Relaxed structures from a DFT study of B on C's site next to Si on C's site in C (Fd-3m)

They can include metastable forms and reference structures, such as a clean host or a free molecule. Learned potentials proposed many of the starting structures, and made any amorphous part.

A periodic cell (BC254Si, charge +1), relaxed in DD-r2SCAN (17.3% exact exchange):
256
Lattice="-7.0916 7.0916 7.0916 7.0916 -7.0916 7.0916 7.0916 7.0916 -7.0916" pbc="T T T"
C 6.205 6.204 -6.2
C 7.09 5.318 -5.315
C 5.32 7.093 -5.316
C 6.204 4.432 -4.43
C 4.435 6.21 -4.432
C 3.55 3.549 -3.546
C 7.089 3.546 -3.545
C 5.319 5.32 -3.545
C 3.546 7.094 -3.547
C 2.666 2.662 -2.656
C 9.739 2.662 -2.656
C 4.433 4.432 -2.66
C 7.974 4.435 -2.658
C 6.203 6.206 -2.66
C 4.43 7.979 -2.662
C 3.55 1.772 -1.769
C 7.089 1.774 -1.772
C 1.777 3.548 -1.771
C 5.318 3.543 -1.775
C 8.854 3.551 -1.767
C 3.543 5.317 -1.778
C 7.087 5.32 -1.772
C 5.315 7.091 -1.777
C 3.541 8.864 -1.778
C 1.773 10.632 -1.771
C 10.611 1.788 -1.747
C 2.674 0.885 -0.87
C 6.204 0.888 -0.886
C 9.742 0.879 -0.878
C 0.899 2.66 -0.871
C 4.433 2.658 -0.886
C 7.974 2.66 -0.883
C 2.659 4.432 -0.886
C 6.202 4.426 -0.892
C 4.425 6.202 -0.896
C 2.642 7.977 -0.902
C 0.002 -0.003 0.008
C 3.553 0.001 0.008
C 7.09 0.003 0
C 10.637 -0.002 0.006
C 1.78 1.771 0.011
C 5.319 1.773 0.002
C 8.859 1.776 0.005
C 0.001 3.545 0.006
C 3.543 3.541 -0.001
C 7.087 3.546 0.002
C 1.765 5.316 -0.003
C 5.311 5.304 -0.014
C 3.515 7.089 -0.029
C 1.762 8.863 -0.008
C -0.003 10.629 0.008
C 4.384 7.967 0.842
C 2.66 -0.885 0.89
C 6.205 -0.882 0.885
C 9.751 -0.883 0.889
C 0.887 0.886 0.892
C 4.435 0.887 0.891
C 7.975 0.887 0.888
C 11.522 0.887 0.89
C -0.888 2.66 0.89
C 2.659 2.656 0.891
C 6.203 2.658 0.888
C 9.747 2.66 0.89
C 0.882 4.431 0.889
C 4.425 4.422 0.884
C 7.975 4.433 0.889
C -0.888 6.207 0.888
C 2.645 6.199 0.881
C 6.191 6.186 0.868
C 0.881 7.977 0.885
C -0.888 9.747 0.891
C 2.643 9.752 0.874
C 0.883 11.522 0.89
C 5.184 7.01 1.691
C 3.518 8.864 1.749
C 3.545 -1.767 1.771
C 7.094 -1.765 1.77
C 10.645 -1.765 1.775
C 1.772 0 1.776
C 5.32 0.002 1.775
C 8.864 0.003 1.773
C -0.002 1.771 1.776
C 3.546 1.772 1.776
C 7.09 1.774 1.774
C 10.636 1.774 1.775
C -1.775 3.546 1.775
C 1.764 3.537 1.775
C 5.315 3.542 1.773
C 8.862 3.546 1.777
C -0.004 5.318 1.773
C 3.515 5.289 1.771
C 7.084 5.317 1.78
C -1.775 7.092 1.774
C 1.764 7.088 1.77
C -0.004 8.862 1.775
C -1.773 10.636 1.776
C 1.766 10.637 1.772
C 4.384 6.16 2.648
C 2.651 -2.652 2.652
C 6.206 -2.651 2.658
C 9.766 -2.643 2.658
C 0.884 -0.885 2.66
C 4.431 -0.884 2.66
C 7.978 -0.882 2.659
C -0.888 0.886 2.66
C 2.658 0.886 2.661
C 6.204 0.887 2.66
C 9.75 0.888 2.66
C -2.66 2.658 2.66
C 0.881 2.655 2.66
C 4.43 2.656 2.661
C 7.976 2.658 2.661
C -0.889 4.432 2.66
C 2.642 4.416 2.658
C 6.201 4.426 2.662
C -2.659 6.206 2.661
C 0.881 6.204 2.659
C -0.888 7.978 2.66
C 2.65 7.976 2.658
C -2.658 9.752 2.661
C 0.882 9.751 2.66
C 7.115 -3.519 3.546
C 1.767 -1.768 3.549
C 5.318 -1.767 3.545
C 8.872 -1.763 3.545
C -0.002 0.001 3.547
C 3.544 0.002 3.547
C 7.089 0.002 3.544
C -1.774 1.773 3.545
C 1.771 1.772 3.546
C 5.318 1.772 3.546
C 8.862 1.773 3.545
C -3.544 3.543 3.546
C -0.004 3.544 3.545
C 3.541 3.54 3.546
C 7.091 3.542 3.549
C -1.774 5.32 3.545
C 1.762 5.31 3.545
C 5.315 5.305 3.549
C -3.543 7.091 3.549
C -0.004 7.093 3.544
C 3.518 7.067 3.546
C -1.773 8.864 3.546
C 1.766 8.864 3.545
C 3.52 -3.521 3.562
C 6.279 -4.416 4.449
C 4.428 -2.648 4.436
C 7.99 -2.645 4.434
C 2.656 -0.883 4.433
C 6.204 -0.884 4.433
C 9.751 -0.882 4.429
C 0.884 0.887 4.432
C 4.432 0.887 4.432
C 7.972 0.887 4.429
C -0.889 2.66 4.43
C 2.658 2.657 4.431
C 6.203 2.656 4.433
C 9.75 2.658 4.431
C -2.659 4.432 4.431
C 0.881 4.431 4.429
C 4.428 4.425 4.436
C 7.98 4.422 4.439
C -4.423 6.202 4.439
C -0.888 6.21 4.429
C 2.643 6.192 4.434
C 4.415 7.903 4.449
C -2.658 7.979 4.433
C 0.882 7.978 4.433
C -0.888 9.75 4.432
C 6.215 6.16 4.479
C 7.115 -5.319 5.346
C 5.302 -3.521 5.344
C 3.539 -1.764 5.325
C 7.092 -1.767 5.319
C 1.77 0.003 5.32
C 5.317 0.002 5.32
C 8.856 0.001 5.31
C -0.001 1.775 5.315
C 3.548 1.773 5.316
C 7.088 1.772 5.318
C -1.774 3.549 5.313
C 1.773 3.547 5.314
C 5.318 3.54 5.323
C -3.542 5.317 5.321
C -0.003 5.326 5.31
C 3.543 5.313 5.321
C 7.093 5.289 5.349
C -5.29 7.089 5.349
C -1.773 7.094 5.318
C 1.766 7.09 5.319
C 5.318 7.067 5.346
C 6.206 -6.207 6.214
C 4.428 -4.429 6.217
C 2.655 -2.657 6.208
C 6.212 -2.652 6.213
C 0.883 -0.884 6.206
C 4.431 -0.883 6.208
C 7.974 -0.885 6.204
C -0.89 0.889 6.199
C 2.665 0.889 6.199
C 6.203 0.886 6.206
C -2.663 2.662 6.198
C 0.888 2.666 6.195
C 4.433 2.657 6.206
C 7.972 2.656 6.204
C -4.433 4.432 6.205
C -0.886 4.448 6.189
C 2.658 4.431 6.205
C 6.205 4.416 6.222
C -6.2 6.199 6.219
C -2.657 6.21 6.204
C 0.883 6.208 6.204
C 4.43 6.192 6.22
C 5.318 -5.32 7.098
C 3.539 -3.54 7.101
C 1.767 -1.769 7.097
C 5.314 -1.768 7.097
C -0.008 0.006 7.091
C 3.544 0.003 7.094
C 7.088 0 7.091
C -1.777 1.776 7.078
C 1.786 1.78 7.077
C 5.318 1.772 7.093
C -3.549 3.548 7.087
C 3.55 3.547 7.091
C 0.002 3.575 7.062
C -5.317 5.316 7.099
C -1.773 5.329 7.084
C 1.775 5.325 7.089
C 5.319 5.31 7.102
C -0.876 2.706 7.933
C 4.431 -2.657 7.982
C 2.658 -0.884 7.981
C 0.905 0.899 7.959
C 4.432 0.887 7.979
C 2.669 2.666 7.976
C -2.662 4.447 7.965
C 0.891 4.446 7.972
C 4.434 4.431 7.983
C 0.081 1.907 8.783
C -1.774 3.572 8.84
C 3.544 -1.771 8.868
C 1.773 0.006 8.871
C 3.549 1.775 8.865
C 1.802 3.575 8.862
C -2.676 2.675 9.676
C 0.93 2.706 9.74
C 2.665 -2.666 9.754
C 0.905 -0.906 9.764
Si -0.914 0.913 9.778
C 2.664 0.889 9.754
C 1.786 -1.788 10.645
C 1.786 1.776 10.641
C 0.081 -0.082 10.772
B -2.018 2.016 10.882
C 0.93 0.875 11.571

A periodic cell (BC254Si, net moment 1 μB), relaxed in DD-r2SCAN (17.3% exact exchange):
256
Lattice="-7.0916 7.0916 7.0916 7.0916 -7.0916 7.0916 7.0916 7.0916 -7.0916" pbc="T T T"
C 6.204 6.203 -6.202
C 7.089 5.319 -5.316
C 5.318 7.092 -5.317
C 6.203 4.432 -4.431
C 4.432 6.205 -4.432
C 7.086 3.546 -3.544
C 5.317 5.318 -3.546
C 3.547 7.093 -3.546
C 2.661 2.659 -2.659
C 6.202 2.658 -2.659
C 4.431 4.428 -2.663
C 7.967 4.436 -2.653
C 2.662 6.206 -2.662
C 6.202 6.206 -2.66
C 4.432 7.978 -2.661
C 9.711 2.67 -2.617
C 3.546 1.773 -1.772
C 7.086 1.773 -1.77
C 10.619 1.768 -1.75
C 1.778 3.547 -1.771
C 5.317 3.543 -1.774
C 3.547 5.312 -1.78
C 7.085 5.32 -1.771
C 5.317 7.089 -1.777
C 3.544 8.863 -1.777
C 8.836 3.547 -1.746
C 2.661 0.887 -0.884
C 6.203 0.889 -0.887
C 9.739 0.886 -0.873
C 0.9 2.661 -0.872
C 4.431 2.658 -0.886
C 7.962 2.661 -0.871
C 2.661 4.429 -0.887
C 6.201 4.428 -0.887
C 4.43 6.19 -0.901
C 2.655 7.972 -0.897
C 0.001 -0.002 0.005
C 3.547 0.002 0
C 7.092 0.005 -0.001
C 10.635 -0.002 0.006
C 1.78 1.773 0.008
C 5.317 1.773 0.001
C 8.856 1.773 0.01
C 0.001 3.547 0.006
C 3.546 3.544 0.001
C 7.083 3.544 0.007
C 1.77 5.313 -0.002
C 5.317 5.31 -0.007
C 3.544 7.065 -0.027
C 1.751 8.861 -0.02
C 4.421 7.936 0.848
C 2.659 -0.885 0.888
C 6.21 -0.876 0.883
C 9.753 -0.885 0.889
C 0.887 0.887 0.889
C 4.432 0.888 0.887
C 7.976 0.89 0.891
C 11.523 0.886 0.889
C -0.887 2.659 0.889
C 2.662 2.658 0.89
C 6.2 2.659 0.891
C 9.749 2.66 0.891
C 0.884 4.429 0.889
C 4.431 4.428 0.886
C 7.976 4.43 0.89
C -0.891 6.206 0.891
C 2.653 6.193 0.882
C 6.204 6.192 0.876
C 0.875 7.972 0.883
C 2.63 9.737 0.859
C 0.884 11.523 0.888
C 3.449 8.745 1.677
C 3.547 -1.767 1.776
C 10.639 -1.773 1.774
C 7.117 -1.746 1.772
C 1.771 0.002 1.775
C 5.32 0.004 1.773
C 8.871 0.008 1.775
C -0.001 1.773 1.774
C 3.547 1.773 1.775
C 7.089 1.774 1.776
C 10.638 1.774 1.775
C -1.775 3.544 1.775
C 1.772 3.544 1.774
C 5.316 3.544 1.775
C 8.864 3.545 1.775
C -0.009 5.312 1.775
C 3.543 5.313 1.772
C 7.093 5.313 1.772
C -1.775 7.093 1.776
C 1.745 7.065 1.772
C 5.323 7.069 1.756
C -0.005 8.863 1.773
C -1.774 10.636 1.775
C 1.766 10.635 1.776
C 6.246 -2.62 2.649
C 2.619 7.936 2.649
C 9.754 -2.658 2.66
C 2.63 -2.632 2.674
C 0.875 -0.877 2.662
C 4.433 -0.881 2.661
C 7.992 -0.872 2.658
C -0.89 0.888 2.66
C 2.659 0.888 2.66
C 6.204 0.889 2.661
C 9.754 0.89 2.66
C -2.66 2.659 2.66
C 0.885 2.658 2.66
C 4.432 2.659 2.66
C 7.977 2.659 2.661
C -0.891 4.428 2.66
C 2.657 4.428 2.66
C 6.205 4.43 2.66
C -2.66 6.205 2.661
C 0.871 6.19 2.658
C 4.43 6.198 2.659
C -0.89 7.978 2.661
C 0.88 9.749 2.661
C -2.66 9.751 2.66
C 1.751 -1.752 3.549
C 5.32 -1.761 3.548
C 8.873 -1.766 3.546
C -0.006 0.005 3.546
C 3.544 0.004 3.548
C 7.093 0.005 3.546
C -1.774 1.773 3.545
C 1.773 1.773 3.545
C 5.317 1.774 3.546
C 8.864 1.774 3.546
C -3.545 3.544 3.546
C -0.002 3.543 3.545
C 3.546 3.544 3.545
C 7.091 3.545 3.546
C -1.775 5.318 3.546
C 1.765 5.309 3.546
C 5.318 5.314 3.546
C -3.546 7.092 3.546
C -0.006 7.089 3.546
C -1.775 8.865 3.546
C 1.76 8.863 3.548
C -3.545 10.636 3.545
C 7.113 -3.528 3.551
C 3.527 7.069 3.551
C 3.449 -3.45 3.666
C 7.99 -2.649 4.433
C 2.655 -0.876 4.438
C 6.206 -0.881 4.435
C 0.885 0.889 4.431
C 4.432 0.889 4.433
C 7.976 0.888 4.431
C -0.887 2.658 4.43
C 2.662 2.659 4.429
C 6.202 2.659 4.431
C 9.75 2.659 4.431
C -2.66 4.432 4.431
C 0.885 4.428 4.429
C 4.432 4.43 4.433
C 7.979 4.43 4.432
C -4.431 6.203 4.432
C -0.889 6.206 4.431
C 2.648 6.192 4.433
C 6.206 6.197 4.434
C -2.66 7.98 4.431
C 0.88 7.976 4.435
C 6.245 -4.384 4.473
C 4.421 -2.62 4.474
C 4.383 7.938 4.473
C 7.115 -5.315 5.344
C 5.323 -3.528 5.341
C 7.092 -1.769 5.321
C 3.544 -1.746 5.346
C 1.771 0.005 5.321
C 5.317 0.005 5.322
C 8.862 -0.001 5.314
C 0.002 1.773 5.314
C 3.547 1.774 5.318
C 7.086 1.773 5.314
C -1.772 3.546 5.315
C 1.779 3.544 5.311
C 5.318 3.545 5.319
C 8.863 3.544 5.317
C -3.545 5.319 5.317
C 0 5.32 5.314
C 3.544 5.313 5.321
C 7.093 5.314 5.321
C -5.315 7.09 5.321
C -1.775 7.097 5.314
C 1.768 7.09 5.321
C 5.314 7.067 5.344
C 6.206 -6.207 6.214
C 4.43 -4.432 6.212
C 2.653 -2.654 6.217
C 6.204 -2.649 6.219
C 0.885 -0.886 6.205
C 4.43 -0.872 6.22
C 7.976 -0.886 6.205
C -0.885 0.884 6.2
C 2.662 0.89 6.205
C 6.202 0.888 6.205
C -2.659 2.658 6.2
C 0.9 2.661 6.191
C 4.432 2.659 6.206
C 7.967 2.657 6.196
C -4.433 4.431 6.204
C -0.882 4.436 6.195
C 2.661 4.43 6.204
C 6.204 4.43 6.208
C -6.205 6.204 6.207
C -2.658 6.215 6.196
C 0.885 6.206 6.205
C 4.43 6.191 6.22
C 5.318 -5.319 7.096
C 3.543 -3.544 7.098
C 1.77 -1.771 7.098
C 5.317 -1.766 7.101
C 0.001 -0.002 7.088
C 3.547 0.008 7.099
C 7.085 -0.001 7.091
C -1.772 1.771 7.08
C 1.781 1.773 7.085
C 5.317 1.774 7.093
C -3.544 3.543 7.086
C 0.026 3.547 7.065
C 3.547 3.545 7.092
C 7.089 3.544 7.091
C -5.318 5.317 7.094
C -1.771 5.339 7.071
C 1.778 5.321 7.09
C 5.318 5.311 7.1
C -0.846 2.67 7.939
C 4.431 -2.658 7.982
C 2.661 -0.885 7.981
C 0.899 0.886 7.968
C 4.431 0.89 7.982
C 2.662 2.66 7.977
C 6.203 2.659 7.979
C 0.897 4.437 7.973
C 4.432 4.429 7.982
C -2.646 4.46 7.951
C 0.021 1.768 8.847
C -1.655 3.642 8.769
C 3.546 -1.773 8.867
C 1.778 -0.002 8.864
C 3.547 1.774 8.866
C 1.778 3.547 8.863
C -0.847 0.846 9.703
C 2.662 -2.663 9.753
C 0.9 -0.901 9.75
C 2.661 0.886 9.752
Si -2.652 2.65 9.76
C 0.892 2.66 9.751
C 1.78 -1.781 10.638
C 0.024 -0.025 10.634
C 1.776 1.773 10.638
B -1.599 1.598 10.813
C 0.893 0.885 11.526

A periodic cell (BC254Si, charge -1), relaxed in DD-r2SCAN (17.3% exact exchange):
256
Lattice="-7.0916 7.0916 7.0916 7.0916 -7.0916 7.0916 7.0916 7.0916 -7.0916" pbc="T T T"
C 6.203 6.203 -6.201
C 7.086 5.321 -5.317
C 5.317 7.092 -5.317
C 6.202 4.432 -4.431
C 4.432 6.205 -4.431
C 7.086 3.547 -3.544
C 5.317 5.318 -3.546
C 3.547 7.093 -3.546
C 2.66 2.659 -2.658
C 6.202 2.659 -2.659
C 4.431 4.429 -2.662
C 7.966 4.437 -2.654
C 2.661 6.205 -2.662
C 6.201 6.207 -2.659
C 4.431 7.978 -2.661
C 9.718 2.672 -2.627
C 3.546 1.773 -1.772
C 7.088 1.774 -1.771
C 10.63 1.763 -1.757
C 1.778 3.545 -1.769
C 5.317 3.544 -1.773
C 3.546 5.312 -1.779
C 7.085 5.32 -1.771
C 5.317 7.09 -1.775
C 3.543 8.863 -1.777
C 8.84 3.545 -1.749
C 2.662 0.887 -0.883
C 6.204 0.889 -0.888
C 9.744 0.888 -0.876
C 0.906 2.655 -0.866
C 4.432 2.659 -0.886
C 7.965 2.661 -0.873
C 2.661 4.43 -0.887
C 6.201 4.429 -0.886
C 4.43 6.192 -0.898
C 2.653 7.973 -0.896
C 0 -0.002 0.005
C 3.546 0.004 -0.002
C 7.092 0.005 -0.001
C 10.637 -0.004 0.006
C 1.783 1.775 0.012
C 5.317 1.774 0.001
C 8.858 1.772 0.008
C 0.003 3.545 0.006
C 3.547 3.545 0.002
C 7.084 3.544 0.007
C 1.771 5.314 -0.001
C 5.318 5.311 -0.005
C 3.546 7.069 -0.023
C 1.744 8.865 -0.027
C 2.62 9.737 0.849
C 2.658 -0.882 0.886
C 6.209 -0.876 0.882
C 9.753 -0.886 0.889
C 0.888 0.887 0.891
C 4.432 0.888 0.887
C 7.977 0.889 0.89
C 11.523 0.886 0.889
C -0.887 2.659 0.889
C 2.664 2.658 0.893
C 6.201 2.66 0.891
C 9.75 2.659 0.889
C 0.884 4.43 0.889
C 4.432 4.43 0.887
C 7.976 4.43 0.89
C -0.891 6.205 0.89
C 2.655 6.195 0.883
C 6.203 6.195 0.881
C 4.419 7.946 0.856
C 0.875 7.973 0.882
C 0.881 11.524 0.886
C 3.433 8.767 1.661
C 3.543 -1.762 1.772
C 10.638 -1.775 1.775
C 7.113 -1.75 1.774
C 1.769 0.004 1.775
C 5.319 0.004 1.772
C 8.87 0.006 1.775
C -0.001 1.773 1.775
C 3.548 1.774 1.776
C 7.089 1.773 1.775
C 10.638 1.773 1.775
C -1.774 3.544 1.775
C 1.773 3.545 1.775
C 5.317 3.545 1.775
C 8.865 3.544 1.775
C -0.007 5.312 1.775
C 3.545 5.315 1.774
C 7.094 5.313 1.774
C -1.775 7.093 1.775
C 1.749 7.069 1.774
C 5.327 7.076 1.767
C -0.005 8.863 1.772
C -1.775 10.634 1.776
C 1.761 10.639 1.772
C 6.236 -2.628 2.647
C 2.627 7.946 2.647
C 9.752 -2.659 2.66
C 2.62 -2.621 2.674
C 0.871 -0.872 2.663
C 4.431 -0.881 2.66
C 7.99 -0.874 2.658
C -0.891 0.89 2.661
C 2.658 0.888 2.661
C 6.204 0.888 2.66
C 9.753 0.889 2.659
C -2.66 2.658 2.66
C 0.886 2.659 2.66
C 4.432 2.659 2.661
C 7.977 2.659 2.66
C -0.891 4.429 2.659
C 2.658 4.43 2.66
C 6.205 4.43 2.661
C -2.66 6.205 2.66
C 0.873 6.192 2.658
C 4.433 6.202 2.661
C -0.889 7.978 2.66
C -2.66 9.75 2.661
C 0.88 9.751 2.66
C 5.318 -1.765 3.546
C 8.871 -1.768 3.547
C 1.744 -1.746 3.545
C -0.009 0.008 3.546
C 3.543 0.004 3.548
C 7.092 0.003 3.545
C -1.775 1.774 3.545
C 1.772 1.774 3.546
C 5.317 1.774 3.545
C 8.864 1.773 3.545
C -3.544 3.543 3.545
C -0.002 3.544 3.546
C 3.546 3.545 3.546
C 7.09 3.544 3.546
C -1.774 5.318 3.545
C 1.767 5.311 3.547
C 5.32 5.315 3.548
C -3.546 7.092 3.546
C -0.004 7.09 3.545
C -1.775 8.865 3.545
C 1.764 8.864 3.546
C -3.546 10.636 3.546
C 7.106 -3.54 3.556
C 3.433 -3.434 3.643
C 3.539 7.076 3.556
C 7.987 -2.653 4.432
C 2.653 -0.876 4.437
C 6.205 -0.884 4.433
C 0.884 0.889 4.432
C 4.431 0.888 4.433
C 7.975 0.887 4.43
C -0.888 2.659 4.431
C 2.662 2.66 4.43
C 6.201 2.658 4.429
C 9.75 2.658 4.431
C -2.659 4.432 4.431
C 0.885 4.429 4.43
C 4.432 4.43 4.433
C 7.979 4.429 4.432
C -4.43 6.203 4.432
C -0.888 6.207 4.43
C 2.652 6.195 4.432
C 6.208 6.196 4.437
C -2.66 7.981 4.429
C 0.882 7.977 4.433
C 6.26 -4.417 4.489
C 4.419 -2.628 4.465
C 4.416 7.922 4.489
C 7.121 -5.31 5.349
C 5.327 -3.54 5.335
C 7.091 -1.772 5.32
C 3.546 -1.75 5.342
C 1.77 0.005 5.321
C 5.317 0.003 5.321
C 8.862 -0.002 5.314
C 0.001 1.774 5.316
C 3.547 1.773 5.318
C 7.083 1.773 5.311
C -1.773 3.547 5.315
C 1.778 3.544 5.313
C 5.317 3.544 5.319
C 8.861 3.544 5.315
C -3.545 5.321 5.315
C 0.001 5.32 5.314
C 3.545 5.313 5.323
C 7.092 5.314 5.321
C -5.315 7.09 5.321
C -1.775 7.099 5.311
C 1.771 7.091 5.32
C 5.308 7.061 5.35
C 6.208 -6.21 6.215
C 4.433 -4.434 6.209
C 2.655 -2.656 6.215
C 6.203 -2.653 6.216
C 0.884 -0.885 6.207
C 4.43 -0.874 6.219
C 7.976 -0.888 6.204
C -0.887 0.886 6.203
C 2.661 0.889 6.206
C 6.201 0.887 6.204
C -2.66 2.659 6.2
C 0.898 2.661 6.193
C 4.432 2.659 6.206
C 7.962 2.656 6.191
C -4.434 4.433 6.201
C -0.883 4.437 6.195
C 2.661 4.43 6.205
C 6.203 4.429 6.208
C -6.205 6.204 6.207
C -2.658 6.22 6.191
C 0.886 6.206 6.204
C 4.435 6.185 6.226
C 5.32 -5.321 7.095
C 3.545 -3.546 7.096
C 1.77 -1.772 7.097
C 5.318 -1.768 7.099
C 0 -0.001 7.091
C 3.546 0.006 7.098
C 7.085 -0.002 7.09
C -1.774 1.773 7.084
C 1.779 1.772 7.087
C 5.317 1.773 7.093
C -3.549 3.547 7.081
C 0.022 3.545 7.069
C 3.546 3.544 7.094
C 7.086 3.544 7.09
C -5.32 5.319 7.092
C -1.775 5.346 7.065
C 1.777 5.32 7.091
C 5.316 5.307 7.104
C -0.855 2.672 7.947
C -2.647 4.47 7.94
C 4.432 -2.659 7.981
C 2.661 -0.886 7.981
C 0.896 0.888 7.972
C 4.431 0.889 7.982
C 2.661 2.659 7.979
C 6.202 2.658 7.979
C 0.895 4.436 7.975
C 4.432 4.426 7.985
C -1.677 3.658 8.753
C 3.547 -1.775 8.866
C 1.778 -0.004 8.865
C 0.014 1.763 8.859
C 3.546 1.773 8.867
C 1.775 3.545 8.865
C -0.831 0.83 9.736
C 2.664 -2.666 9.753
C 0.906 -0.907 9.756
C 2.66 0.886 9.752
Si -2.654 2.653 9.758
C 0.889 2.658 9.753
C 1.783 -1.784 10.636
C 0.029 -0.03 10.629
C 1.775 1.771 10.64
B -1.648 1.647 10.764
C 0.895 0.882 11.529
